Relaxed structures from a DFT study of a Si vacancy near the interface of SiO2 on the polar faces of 4H-SiC

They can include metastable forms and reference structures, such as a clean host or a free molecule. Learned potentials proposed many of the starting structures, and made any amorphous part.

A periodic cell (C91H8O63Si119), relaxed in HSE06:
281
Lattice="11.0972 0 0 -0.4268 11.089 0 -0.8096 0.6209 25.9901" pbc="T T T"
C 4.044 4.628 0.523
C 3.131 7.609 0.599
C 4.924 1.634 0.67
C 0.956 5.29 0.739
C 6.136 6.856 0.704
C 8.262 9.021 0.713
C 10.845 0.102 0.783
C 7.958 1.035 0.753
C 1.881 2.371 0.784
C 10.01 3.039 0.812
C 7.025 3.881 0.792
C 9.172 6.058 0.818
C 0.169 8.279 0.819
C 5.294 9.81 0.793
C 2.309 10.553 0.779
Si 2.737 5.843 1.184
Si 3.62 2.893 1.258
Si 5.726 5.121 1.302
Si 4.851 8.076 1.323
Si 7.025 10.315 1.288
Si 1.453 0.651 1.402
Si 6.591 2.167 1.367
Si 0.602 3.568 1.405
Si 8.732 4.309 1.405
Si 7.839 7.311 1.354
Si 1.882 8.808 1.35
Si 9.971 9.489 1.39
Si 4.027 11.037 1.377
Si 9.629 1.352 1.519
Si -0.237 6.575 1.452
C 2.752 5.834 3.136
C 3.623 2.889 3.183
C 5.729 5.101 3.205
C 7.874 7.307 3.24
C 4.871 8.06 3.215
C 1.907 8.793 3.241
C 7.035 10.301 3.205
C 1.471 0.656 3.28
C 6.597 2.14 3.253
C 0.624 3.598 3.281
C 8.738 4.344 3.277
C -0.22 6.56 3.304
C 10 9.509 3.272
C 4.037 11.027 3.257
C 9.606 1.375 3.352
Si 2.346 4.117 3.837
Si 4.451 6.331 3.831
Si 6.59 8.559 3.839
Si 6.175 0.417 3.876
Si 3.189 1.169 3.873
Si 0.215 1.884 3.938
Si 8.303 2.619 3.903
Si 5.314 3.377 3.857
Si 10.449 4.832 3.904
Si 7.44 5.582 3.862
Si 1.502 7.062 3.861
Si 9.583 7.792 3.897
Si 3.609 9.296 3.874
Si 0.622 10.013 3.893
Si 8.729 10.736 3.913
C 2.359 4.117 5.748
C 4.469 6.331 5.737
C 6.602 8.551 5.742
C 6.183 0.403 5.768
C 3.197 1.162 5.775
C 0.214 1.884 5.812
C 8.31 2.614 5.781
C 5.328 3.368 5.758
C 10.458 4.835 5.781
C 7.456 5.58 5.754
C 1.512 7.062 5.756
C 9.599 7.793 5.779
C 3.622 9.292 5.77
C 0.635 10.015 5.79
C 8.737 10.738 5.793
Si 1.496 0.655 6.419
Si 9.592 1.378 6.399
Si 6.601 2.123 6.391
Si 3.629 2.882 6.402
Si 0.658 3.617 6.393
Si 8.743 4.342 6.377
Si 5.745 5.1 6.371
Si 2.782 5.835 6.397
Si -0.194 6.566 6.374
Si 7.879 7.313 6.365
Si 4.9 8.054 6.381
Si 1.926 8.785 6.404
Si 10.025 9.515 6.412
Si 7.029 10.262 6.409
Si 4.051 11.014 6.404
C -0.174 6.568 8.248
C 7.892 7.313 8.243
C 1.5 0.658 8.308
C 9.597 1.369 8.271
C 6.605 2.111 8.274
C 3.639 2.878 8.301
C 0.674 3.617 8.27
C 8.758 4.332 8.252
C 5.753 5.102 8.257
C 2.792 5.837 8.299
C 4.915 8.053 8.276
C 1.937 8.785 8.296
C 10.034 9.517 8.3
C 7.038 10.262 8.303
C 4.057 11.011 8.298
Si 7.017 3.842 8.846
Si 9.205 6.085 8.803
Si 7.894 0.899 8.941
Si 1.938 2.389 8.939
Si 10.074 3.08 8.854
Si 4.063 4.601 8.936
Si 1.09 5.335 8.924
Si 6.192 6.823 8.896
Si 3.226 7.562 8.948
Si 0.23 8.287 8.914
Si 8.32 9.027 8.916
Si 5.329 9.772 8.937
Si 2.356 10.512 8.932
Si -0.642 11.248 8.925
Si 4.907 1.642 8.957
C 9.228 6.074 10.643
C 10.1 3.055 10.711
C 7.017 3.835 10.697
C 1.946 2.397 10.845
C 4.082 4.611 10.846
C 1.108 5.331 10.838
C 6.218 6.827 10.804
C 0.234 8.279 10.805
C 8.321 9.004 10.827
C 5.331 9.781 10.825
C 2.354 10.519 10.816
C -0.646 11.248 10.818
C 7.899 0.898 10.857
C 4.909 1.648 10.883
C 3.254 7.576 10.862
Si 8.78 4.311 11.075
Si 7.948 7.242 11.281
Si 1.497 0.662 11.422
Si 5.815 5.093 11.399
Si -0.203 6.541 11.396
Si 1.94 8.798 11.448
Si 10.042 9.516 11.41
Si 9.607 1.393 11.476
Si 6.63 2.152 11.48
Si 3.638 2.903 11.519
Si 0.646 3.606 11.466
Si 2.824 5.857 11.488
Si 4.977 8.083 11.542
Si 7.021 10.249 11.486
Si 4.049 10.997 11.499
C 8.811 4.266 12.797
O 8.165 6.973 12.997
C 1.478 0.667 13.275
C 5.902 5.141 13.285
C -0.248 6.513 13.308
C 1.913 8.811 13.319
C 9.993 9.496 13.287
C 6.635 2.203 13.41
C 0.616 3.616 13.418
C 2.873 5.913 13.392
C 6.918 10.241 13.351
C 4.02 11.011 13.41
C 9.588 1.402 13.462
C 3.622 2.951 13.481
C 5.12 8.21 13.508
Si 7.719 5.341 13.742
Si 10.252 4.761 13.837
Si 9.572 7.747 13.78
Si 8.383 2.839 13.879
Si 1.469 7.093 13.912
Si 0.621 10.028 13.906
Si 8.646 10.706 13.928
Si 6.16 0.434 14
Si 3.174 1.163 13.965
Si 0.235 1.859 14.002
Si 5.392 3.458 13.993
Si 4.693 6.429 13.957
Si 2.302 4.233 14.062
C 6.397 8.965 14.141
Si 3.628 9.254 14.076
C 8.771 4.425 15.117
O 8.923 7.69 15.239
H 1.259 7.166 15.354
Si 7.666 8.787 15.543
O 0.647 10.229 15.546
O 8.438 10.267 15.495
O 6.013 0.503 15.613
O 2.951 1.049 15.586
O 5.552 3.705 15.616
O 4.9 6.248 15.583
O 0.418 1.668 15.66
O 1.999 4.538 15.668
O 3.323 8.999 15.686
Si 1.531 0.566 16.213
H 8.73 4.513 16.198
Si 5.215 4.985 16.551
H 10.394 1.787 17.149
Si 2.405 5.202 17.103
O 2.434 6.818 17.099
Si 3.086 8.31 17.144
O 7.593 8.409 17.125
Si 6.179 0.781 17.176
O 7.433 1.789 17.309
O 3.886 4.645 17.397
O 6.262 5.345 17.719
O 1.678 0.483 17.805
O 4.862 1.54 17.755
O 4.54 8.211 17.825
O 9.98 1.57 17.992
O 5.968 10.469 17.968
O 2.12 9.184 18.111
O 1.519 4.654 18.338
Si 8.561 2.198 18.382
O 8.663 3.82 18.474
O 8.802 6.498 18.641
Si 8.085 7.96 18.606
Si 5.508 9.112 18.744
Si 1.51 10.433 18.947
Si 4.537 2.269 19.161
O 2.975 2.646 19.28
Si 5.842 5.093 19.307
O 5.439 3.547 19.445
O 6.651 8.13 19.35
O 9.074 8.914 19.441
Si 8.636 5.105 19.462
Si 1.879 3.755 19.653
O 0.112 10.197 19.665
O 8.082 1.546 19.781
H 4.796 5.992 19.781
O 4.71 9.587 20.046
O 0.516 3.049 20.156
O 7.194 5.241 20.183
O 2.48 10.821 20.195
O 4.98 1.227 20.303
Si 9.958 9.706 20.526
O 9.752 4.861 20.603
Si 4.019 10.858 20.714
O 2.43 4.669 20.901
Si 8.624 1.172 21.246
O 9.088 10.908 21.185
Si -0.54 3.609 21.257
O 9.564 2.423 21.699
O 1.011 6.688 21.724
O -0.567 8.814 21.766
O 7.335 0.983 22.229
Si 1.62 5.257 22.181
O 4.483 10.767 22.261
O 0.375 4.225 22.468
Si 0.08 7.635 22.645
Si 5.619 11.577 23.095
O 9.929 6.752 23.208
O 2.475 5.538 23.534
O 5.243 1.619 23.895
O 1.05 8.066 23.896
O 8.826 4.444 24.143
O 4.037 3.706 24.23
O 9.763 2.021 24.34
O 5.044 5.983 24.326
O 3.876 8.148 24.26
O 6.633 8.255 24.299
O 6.158 10.667 24.304
O 2.614 1.58 24.393
O 2.4 10.133 24.363
O 8.699 10.368 24.36
O -0.006 11.223 24.357
Si 9.578 5.865 24.496
Si 3.635 5.185 24.619
Si 2.374 8.56 24.715
Si 4.057 2.219 24.778
Si 5.276 7.511 24.823
Si 7.294 9.674 24.846
Si 1.493 11.319 24.928
Si 9.626 11.615 24.909
Si 8.802 3.104 25.079
O -0.103 5.693 25.311
O 7.46 2.12 25.371
O 8.536 6.752 25.375
H 0.994 3 25.68
H 6.248 4.489 25.687
H -0.659 8.851 25.715
H 4.454 10.451 25.691

A periodic cell (C91H8O63Si119, net moment 2 μB), relaxed in HSE06:
281
Lattice="11.0972 0 0 -0.4268 11.089 0 -0.8096 0.6209 25.9901" pbc="T T T"
C 4.061 4.636 0.517
C 3.163 7.625 0.627
C 7.966 1.048 0.749
C 4.936 1.637 0.666
C 0.972 5.302 0.737
C 6.155 6.866 0.712
C 8.274 9.033 0.715
C 10.854 0.116 0.782
C 1.891 2.384 0.779
C 10.018 3.054 0.807
C 7.036 3.894 0.792
C 9.187 6.07 0.818
C 0.185 8.293 0.818
C 5.306 9.82 0.796
C 2.32 10.564 0.776
Si 2.754 5.854 1.184
Si 3.632 2.901 1.252
Si 5.738 5.132 1.306
Si 4.874 8.088 1.339
Si 7.036 10.329 1.287
Si 1.463 0.665 1.397
Si 6.6 2.18 1.367
Si 0.611 3.582 1.402
Si 8.741 4.323 1.405
Si -0.223 6.587 1.45
Si 7.855 7.324 1.36
Si 1.898 8.821 1.355
Si 9.984 9.502 1.39
Si 4.037 11.046 1.378
Si 9.637 1.367 1.515
C 2.76 5.847 3.135
C 3.63 2.904 3.177
C 5.735 5.117 3.206
C 7.882 7.323 3.242
C 4.883 8.075 3.224
C 1.915 8.808 3.242
C 7.041 10.317 3.203
C 1.476 0.673 3.274
C 9.61 1.392 3.346
C 6.601 2.158 3.25
C 0.628 3.613 3.277
C 8.743 4.362 3.275
C -0.213 6.575 3.301
C 10.007 9.525 3.269
C 4.042 11.04 3.254
Si 2.35 4.131 3.833
Si 4.457 6.346 3.834
Si 6.599 8.575 3.842
Si 6.178 0.435 3.871
Si 3.194 1.185 3.867
Si 0.219 1.9 3.932
Si 8.306 2.637 3.9
Si 5.319 3.395 3.858
Si 10.453 4.848 3.902
Si 7.445 5.599 3.864
Si 1.507 7.076 3.86
Si 9.589 7.807 3.896
Si 3.617 9.31 3.876
Si 0.629 10.03 3.888
Si 8.734 10.755 3.908
C 2.356 4.133 5.743
C 4.469 6.349 5.738
C 6.603 8.571 5.741
C 6.181 0.426 5.759
C 3.198 1.183 5.766
C 0.212 1.903 5.803
C 8.307 2.637 5.777
C 5.327 3.393 5.759
C 10.455 4.853 5.777
C 7.455 5.602 5.755
C 1.51 7.078 5.753
C 9.599 7.811 5.775
C 3.625 9.308 5.771
C 0.638 10.034 5.779
C 8.737 10.76 5.784
Si 1.496 0.676 6.405
Si 9.589 1.402 6.391
Si 6.598 2.146 6.388
Si 3.627 2.904 6.397
Si 0.652 3.634 6.388
Si 8.739 4.365 6.379
Si 5.746 5.125 6.381
Si 2.78 5.851 6.392
Si -0.2 6.582 6.374
Si 7.879 7.333 6.368
Si 4.904 8.069 6.385
Si 1.924 8.802 6.395
Si 10.026 9.536 6.398
Si 7.026 10.286 6.395
Si 4.049 11.035 6.394
C -0.189 6.585 8.246
C 7.889 7.342 8.242
C 1.498 0.681 8.289
C 9.587 1.4 8.263
C 6.595 2.138 8.27
C 3.632 2.903 8.296
C 0.66 3.634 8.265
C 8.745 4.362 8.253
C 5.752 5.134 8.272
C 2.785 5.852 8.289
C 4.916 8.066 8.285
C 1.929 8.802 8.283
C 10.032 9.543 8.276
C 7.025 10.291 8.279
C 4.046 11.034 8.285
Si 9.185 6.116 8.824
Si 7.883 0.923 8.922
Si 4.896 1.664 8.946
Si 1.929 2.411 8.928
Si 10.053 3.115 8.858
Si 7.01 3.869 8.853
Si 4.06 4.625 8.939
Si 1.081 5.351 8.913
Si 6.213 6.851 8.937
Si 3.215 7.575 8.931
Si 0.217 8.304 8.896
Si 8.312 9.061 8.89
Si 5.319 9.796 8.914
Si 2.345 10.531 8.914
Si -0.646 11.277 8.896
C 10.062 3.1 10.722
C 7.001 3.858 10.704
C 9.202 6.107 10.662
C 7.878 0.923 10.838
C 1.93 2.418 10.831
C 4.078 4.635 10.848
C 1.098 5.339 10.816
C 3.23 7.583 10.839
C 0.209 8.292 10.782
C 8.313 9.085 10.765
C 5.306 9.804 10.802
C 2.333 10.532 10.798
C -0.648 11.291 10.776
C 4.888 1.664 10.872
C 6.254 6.866 10.875
Si 8.745 4.363 11.121
Si 1.481 0.684 11.4
Si 9.594 1.417 11.44
Si 5.818 5.118 11.431
Si -0.221 6.536 11.374
Si 1.909 8.806 11.417
Si 10.03 9.566 11.355
Si 7.001 10.272 11.425
Si 6.61 2.174 11.461
Si 3.619 2.922 11.507
Si 0.624 3.623 11.456
Si 2.799 5.864 11.475
Si 8.03 7.354 11.459
Si 4.945 8.097 11.485
Si 4.02 11.013 11.474
C 8.737 4.314 12.85
C 9.979 9.531 13.214
C 1.452 0.667 13.255
C 5.839 5.101 13.31
C -0.307 6.493 13.266
C 1.856 8.803 13.288
C 6.884 10.202 13.322
C 9.561 1.387 13.399
C 6.61 2.184 13.395
C 0.579 3.611 13.401
C 2.814 5.913 13.382
C 5.015 8.199 13.423
C 3.981 11.006 13.395
C 3.58 2.937 13.469
Si 9.424 7.735 13.522
Si 10.208 4.747 13.85
Si 8.373 2.81 13.873
Si 1.383 7.087 13.892
C 6.314 8.889 13.907
Si 0.572 10.03 13.869
Si 8.66 10.704 13.869
Si 6.117 0.449 13.964
Si 3.128 1.161 13.952
Si 0.202 1.851 13.977
Si 5.341 3.431 13.982
Si 2.26 4.221 14.043
Si 7.661 5.286 13.977
Si 4.629 6.389 13.955
Si 3.528 9.25 14.037
O 9.035 7.747 15.109
C 8.803 4.197 15.182
O 6.628 8.645 15.233
H 1.191 7.17 15.336
O 0.618 10.205 15.515
O 8.61 10.389 15.484
O 6.02 0.433 15.58
O 2.914 1.027 15.578
O 0.384 1.643 15.639
O 5.495 3.657 15.614
O 4.809 6.21 15.581
O 1.977 4.492 15.658
O 3.294 8.959 15.653
Si 8.155 8.876 15.858
Si 1.492 0.536 16.198
H 8.81 4.194 16.266
Si 5.17 4.949 16.537
Si 6.177 0.706 17.148
H 10.351 1.736 17.084
Si 2.371 5.151 17.093
O 2.387 6.766 17.072
Si 3.034 8.255 17.105
O 7.404 1.731 17.336
O 3.856 4.612 17.411
O 8.42 8.666 17.406
O 6.249 5.299 17.682
O 4.843 1.405 17.756
O 4.478 8.168 17.81
O 1.207 11.509 17.796
O 9.971 1.499 17.94
O 6.027 10.353 17.852
O 2.049 9.112 18.061
O 1.485 4.598 18.328
Si 8.564 2.109 18.392
O 8.671 3.727 18.532
O 8.88 6.412 18.7
Si 5.517 9.043 18.666
Si 8.275 7.909 18.817
Si 1.463 10.35 18.923
Si 4.52 2.197 19.135
O 6.689 8.024 19.111
O 2.963 2.599 19.254
Si 5.842 5.02 19.267
O 5.456 3.462 19.374
Si 8.649 5.021 19.504
Si 1.865 3.705 19.641
O 0.053 10.079 19.635
O 8.136 1.412 19.785
H 4.789 5.901 19.76
O 9.038 8.653 20.009
O 4.813 9.563 20.003
O 0.51 2.998 20.172
O 7.181 5.18 20.165
O 2.484 10.685 20.155
O 4.932 1.175 20.306
O 9.751 4.817 20.658
Si 10.046 9.672 20.731
Si 4.025 10.779 20.685
O 2.427 4.629 20.878
Si 8.648 1.127 21.282
Si -0.528 3.567 21.289
O 9.191 10.918 21.304
O 9.542 2.411 21.723
O 1.046 6.662 21.755
O -0.318 8.935 21.972
O 7.329 0.927 22.217
Si 1.646 5.215 22.179
O 4.491 10.686 22.234
O 0.404 4.184 22.483
Si 0.178 7.614 22.731
Si 5.607 11.523 23.077
O 9.969 6.77 23.22
O 2.52 5.478 23.517
O 5.218 1.566 23.858
O 1.137 7.955 23.999
O 8.833 4.458 24.134
O 4.125 3.702 24.248
O 9.762 2.034 24.342
O 5.066 5.999 24.323
O 3.927 8.186 24.281
O 6.673 8.247 24.305
O 6.155 10.645 24.304
O 2.622 1.593 24.392
O 2.385 10.128 24.355
O 8.705 10.384 24.361
O -0.001 11.245 24.356
Si 9.593 5.872 24.499
Si 3.674 5.173 24.619
Si 4.077 2.208 24.774
Si 5.31 7.519 24.835
Si 2.429 8.568 24.762
Si 7.311 9.676 24.852
Si 1.498 11.329 24.926
Si 9.632 11.631 24.911
Si 8.8 3.12 25.076
O -0.092 5.678 25.314
O 7.452 2.142 25.363
O 8.557 6.763 25.377
H 1.002 3.015 25.675
H 6.257 4.502 25.688
H -0.643 8.868 25.714
H 4.467 10.455 25.694

A periodic cell (C91H8O63Si119, charge -1, net moment 1 μB), relaxed in HSE06:
281
Lattice="11.0972 0 0 -0.4268 11.089 0 -0.8096 0.6209 25.9901" pbc="T T T"
C 4.055 4.625 0.515
C 3.161 7.614 0.637
C 7.957 1.038 0.74
C 4.929 1.624 0.655
C 0.963 5.289 0.73
C 6.148 6.854 0.713
C 8.266 9.023 0.708
C 10.844 0.104 0.772
C 1.881 2.37 0.767
C 10.008 3.041 0.796
C 7.024 3.88 0.787
C 9.178 6.057 0.806
C 0.175 8.279 0.811
C 5.299 9.807 0.785
C 2.312 10.55 0.766
Si 3.621 2.887 1.243
Si 2.744 5.841 1.183
Si 5.73 5.12 1.306
Si 4.868 8.077 1.343
Si 7.026 10.317 1.281
Si 1.453 0.651 1.39
Si 6.59 2.166 1.363
Si 0.6 3.568 1.396
Si 8.73 4.309 1.397
Si -0.234 6.574 1.444
Si 7.847 7.312 1.356
Si 1.886 8.808 1.354
Si 9.974 9.49 1.385
Si 4.028 11.033 1.37
Si 9.626 1.354 1.507
C 2.739 5.832 3.128
C 6.583 2.139 3.242
C 3.61 2.887 3.164
C 5.717 5.101 3.2
C 7.865 7.308 3.234
C 4.866 8.062 3.22
C 1.893 8.794 3.237
C 7.023 10.301 3.193
C 4.024 11.024 3.244
C 1.458 0.655 3.264
C 9.591 1.375 3.336
C 0.609 3.597 3.267
C 8.725 4.346 3.265
C -0.233 6.56 3.292
C 9.988 9.509 3.262
Si 5.298 3.376 3.849
Si 2.331 4.114 3.827
Si 4.436 6.33 3.83
Si 6.58 8.56 3.841
Si 6.16 0.416 3.868
Si 3.173 1.167 3.862
Si 0.2 1.882 3.926
Si 8.288 2.621 3.895
Si 10.434 4.832 3.897
Si 7.426 5.583 3.86
Si 1.484 7.06 3.858
Si 9.569 7.792 3.894
Si 3.594 9.295 3.872
Si 0.606 10.014 3.888
Si 8.714 10.737 3.905
C 5.298 3.369 5.741
C 2.331 4.114 5.73
C 7.427 5.583 5.744
C 4.437 6.331 5.726
C 1.476 7.061 5.748
C 6.575 8.552 5.733
C 6.155 0.401 5.752
C 3.168 1.16 5.757
C 0.187 1.883 5.791
C 8.283 2.619 5.768
C 10.43 4.836 5.767
C 9.567 7.794 5.77
C 3.591 9.291 5.759
C 0.604 10.016 5.777
C 8.708 10.739 5.777
Si 1.466 0.655 6.408
Si 9.564 1.38 6.386
Si 6.57 2.123 6.376
Si 3.598 2.88 6.389
Si 0.627 3.614 6.38
Si 8.715 4.349 6.375
Si 5.714 5.1 6.365
Si 2.747 5.833 6.388
Si -0.235 6.566 6.377
Si 7.847 7.314 6.37
Si 4.869 8.055 6.376
Si 1.89 8.785 6.397
Si 9.991 9.516 6.409
Si 7 10.262 6.404
Si 4.02 11.014 6.394
C 9.561 1.373 8.247
C 6.562 2.111 8.245
C 0.631 3.612 8.246
C 8.718 4.344 8.243
C 5.709 5.102 8.24
C -0.239 6.569 8.246
C 7.839 7.318 8.238
C 1.459 0.657 8.29
C 3.596 2.874 8.279
C 2.738 5.833 8.278
C 4.867 8.054 8.259
C 1.886 8.785 8.278
C 9.987 9.517 8.287
C 6.997 10.264 8.285
C 4.014 11.011 8.279
Si 10.028 3.085 8.843
Si 6.978 3.84 8.825
Si 9.134 6.103 8.84
Si 7.856 0.905 8.915
Si 4.866 1.641 8.94
Si 1.894 2.388 8.928
Si 4.013 4.597 8.916
Si 1.025 5.332 8.905
Si 6.142 6.825 8.9
Si 3.174 7.561 8.926
Si 0.177 8.286 8.911
Si 8.27 9.024 8.927
Si 5.287 9.775 8.927
Si 2.312 10.511 8.919
Si -0.685 11.247 8.913
C 10.048 3.062 10.69
C 6.971 3.826 10.66
C 9.118 6.105 10.688
C 7.858 0.907 10.802
C 1.894 2.393 10.829
C 4.013 4.601 10.812
C 1.012 5.325 10.796
C 6.132 6.823 10.789
C 3.178 7.569 10.821
C 0.168 8.275 10.794
C 8.259 9.01 10.82
C 5.277 9.775 10.806
C 2.303 10.513 10.799
C -0.692 11.245 10.797
C 4.862 1.644 10.858
Si 8.72 4.321 11.081
Si 1.446 0.657 11.409
Si 9.562 1.396 11.447
Si 5.748 5.083 11.363
Si 2.738 5.846 11.422
Si -0.297 6.541 11.4
Si 1.873 8.788 11.424
Si 9.977 9.513 11.409
Si 6.592 2.148 11.451
Si 3.589 2.895 11.502
Si 0.589 3.604 11.456
Si 7.822 7.27 11.454
Si 4.892 8.056 11.516
Si 6.977 10.26 11.462
Si 4.003 10.991 11.476
C 8.792 4.236 12.795
C 5.982 4.884 13.157
C 2.513 5.812 13.243
C 1.444 0.657 13.264
C -0.363 6.511 13.293
C 1.843 8.797 13.296
C 9.965 9.511 13.274
C 6.975 10.352 13.279
C 9.573 1.396 13.412
C 6.601 2.154 13.379
C 0.567 3.587 13.415
C 7.829 7.128 13.37
C 4.926 8.188 13.387
C 3.976 10.997 13.387
C 3.572 2.92 13.464
Si 10.204 4.735 13.837
Si 7.687 5.295 13.781
Si 6.144 0.394 13.942
Si 8.36 2.801 13.853
Si 1.338 7.084 13.875
Si 9.505 7.772 13.869
Si 0.571 10.027 13.889
Si 8.654 10.723 13.908
Si 3.131 1.146 13.951
Si 0.192 1.843 13.982
Si 5.338 3.404 13.971
Si 2.247 4.18 14.037
Si 3.539 9.23 14.019
Si 6.358 7.696 14.424
C 8.747 4.3 15.116
H 1.18 7.136 15.32
O 5.851 6.361 15.355
O 9.491 7.931 15.497
O 0.641 10.211 15.538
O 6.053 0.462 15.569
O 2.919 1.04 15.585
O 0.389 1.649 15.649
O 5.549 3.726 15.575
O 8.698 10.51 15.551
O 2.089 4.497 15.661
O 6.951 8.568 15.703
O 3.323 9.065 15.655
Si 8.456 9.014 16.132
Si 1.5 0.549 16.209
H 8.726 4.341 16.201
Si 5.557 5.148 16.367
Si 2.556 5.303 16.988
O 2.369 6.905 16.986
Si 6.23 0.763 17.118
H 10.376 1.715 17.067
O 4.136 5.121 17.137
Si 3.072 8.356 17.088
O 7.442 1.809 17.34
O 4.885 1.455 17.719
O 6.528 5.248 17.659
O 8.776 8.978 17.701
O 1.624 0.446 17.818
O 4.541 8.219 17.752
O 10.009 1.522 17.941
O 6.09 10.436 17.866
O 2.126 9.181 18.106
O 1.799 4.71 18.29
Si 8.617 2.161 18.388
O 8.785 3.774 18.554
Si 5.583 9.093 18.612
O 8.958 6.504 18.734
Si 8.399 8.016 18.93
O 6.784 8.1 19.04
Si 1.489 10.396 18.954
Si 4.593 2.228 19.106
Si 5.957 5.055 19.189
O 3.04 2.629 19.256
O 5.48 3.527 19.326
Si 8.72 5.09 19.5
Si 1.998 3.797 19.61
H 4.914 5.985 19.605
O 0.096 10.063 19.694
O 8.186 1.462 19.787
O 4.839 9.577 19.953
O 0.589 3.146 20.078
O 7.248 5.202 20.164
O 2.527 10.762 20.171
O 5.027 1.2 20.265
O 9.057 8.621 20.264
Si 4.089 10.812 20.647
O 9.816 4.904 20.667
Si -0.993 9.703 20.827
O 2.528 4.694 20.883
Si -0.448 3.638 21.233
Si 8.715 1.19 21.279
O 9.261 10.984 21.341
O 9.64 2.469 21.674
O 1.078 6.701 21.76
O -0.236 9.004 22.079
O 7.398 1 22.233
Si 1.708 5.259 22.165
O 4.572 10.717 22.193
O 0.485 4.206 22.451
Si 0.202 7.622 22.761
Si 5.661 11.561 23.059
O 9.984 6.77 23.215
O 2.554 5.52 23.518
O 5.237 1.58 23.843
O 8.836 4.448 24.121
O 1.142 7.907 24.054
O 4.101 3.694 24.239
O 9.742 2.016 24.322
O 5.085 5.984 24.333
O 3.929 8.171 24.286
O 6.666 8.248 24.302
O 2.375 10.102 24.346
O 6.183 10.661 24.283
O 0 11.251 24.346
O 2.637 1.564 24.375
O 8.719 10.358 24.358
Si 9.592 5.865 24.487
Si 3.684 5.171 24.625
Si 4.083 2.197 24.762
Si 5.314 7.509 24.84
Si 2.434 8.55 24.78
Si 7.313 9.672 24.846
Si 1.499 11.312 24.917
Si 9.63 11.619 24.902
Si 8.793 3.11 25.065
O -0.101 5.657 25.309
O 7.441 2.137 25.355
O 8.55 6.751 25.363
H 0.989 3 25.663
H 6.244 4.488 25.684
H -0.654 8.855 25.707
H 4.46 10.438 25.682
